Relaxed crystal structures

Lu3Ir (Pnma), relaxed in r2SCAN+rVV10:
{"group": "Pnma", "cell": {"a": 7.042, "b": 8.737, "c": 6.274}, "sites": [["Lu", "4c", 0.0322, 0.25, 0.113], ["Lu", "8d", 0.1776, 0.0581, 0.6776], ["Ir", "4c", 0.3918, 0.25, 0.9697]]}

Lu5Ir3 (P63/mcm), relaxed in r2SCAN+rVV10:
{"group": "P6_3/mcm", "cell": {"a": 8.118, "c": 5.955}, "sites": [["Lu", "4d", "1/3", "2/3", 0], ["Lu", "6g", 0.2622, 0, 0.25], ["Ir", "6g", 0.6117, 0, 0.25]]}

LuIrSn (P-62m), relaxed in r2SCAN+rVV10:
{"group": "P-62m", "cell": {"a": 7.432, "c": 3.756}, "sites": [["Lu", "3g", 0.5977, 0, 0.5], ["Sn", "3f", 0.2649, 0, 0], ["Ir", "2c", "1/3", "2/3", 0], ["Ir", "1b", 0, 0, 0.5]]}

Lu2IrH2 (I4/mmm), relaxed in r2SCAN+rVV10:
{"group": "I4/mmm", "cell": {"a": 3.301, "c": 12.36}, "sites": [["Ir", "2a", 0, 0, 0], ["Lu", "4e", 0, 0, 0.3618], ["H", "4d", 0, 0.5, 0.25]]}

LuIrH (P4/mmm), relaxed in r2SCAN+rVV10:
{"group": "P4/mmm", "cell": {"a": 3.265, "c": 3.701}, "sites": [["Lu", "1d", 0.5, 0.5, 0.5], ["Ir", "1a", 0, 0, 0], ["H", "1b", 0, 0, 0.5]]}

Lu2IrH3 (Immm), relaxed in r2SCAN+rVV10:
{"group": "Immm", "cell": {"a": 3.524, "b": 3.291, "c": 12.238}, "sites": [["Ir", "2a", 0, 0, 0], ["H", "2b", 0, 0.5, 0.5], ["Lu", "4i", 0, 0, 0.3572], ["H", "4j", 0.5, 0, 0.2521]]}

Lu3Ir3H (Pmmm), relaxed in r2SCAN+rVV10:
{"group": "Pmmm", "cell": {"a": 3.546, "b": 3.257, "c": 9.809}, "sites": [["Ir", "1a", 0, 0, 0], ["H", "1b", 0.5, 0, 0], ["Ir", "2q", 0, 0, 0.3349], ["Lu", "2t", 0.5, 0.5, 0.1734], ["Lu", "1h", 0.5, 0.5, 0.5]]}

LuIrGe (Pnma), relaxed in r2SCAN+rVV10:
{"group": "Pnma", "cell": {"a": 6.664, "b": 4.199, "c": 7.537}, "sites": [["Lu", "4c", 0.0106, 0.25, 0.6904], ["Ir", "4c", 0.1611, 0.25, 0.0625], ["Ge", "4c", 0.2875, 0.25, 0.3846]]}

LuIr (Cmcm), no spin, relaxed in r2SCAN+rVV10:
{"group": "Cmcm", "cell": {"a": 3.284, "b": 10.333, "c": 4.508}, "sites": [["Lu", "4c", 0, 0.1429, 0.25], ["Ir", "4c", 0, 0.4121, 0.25]]}
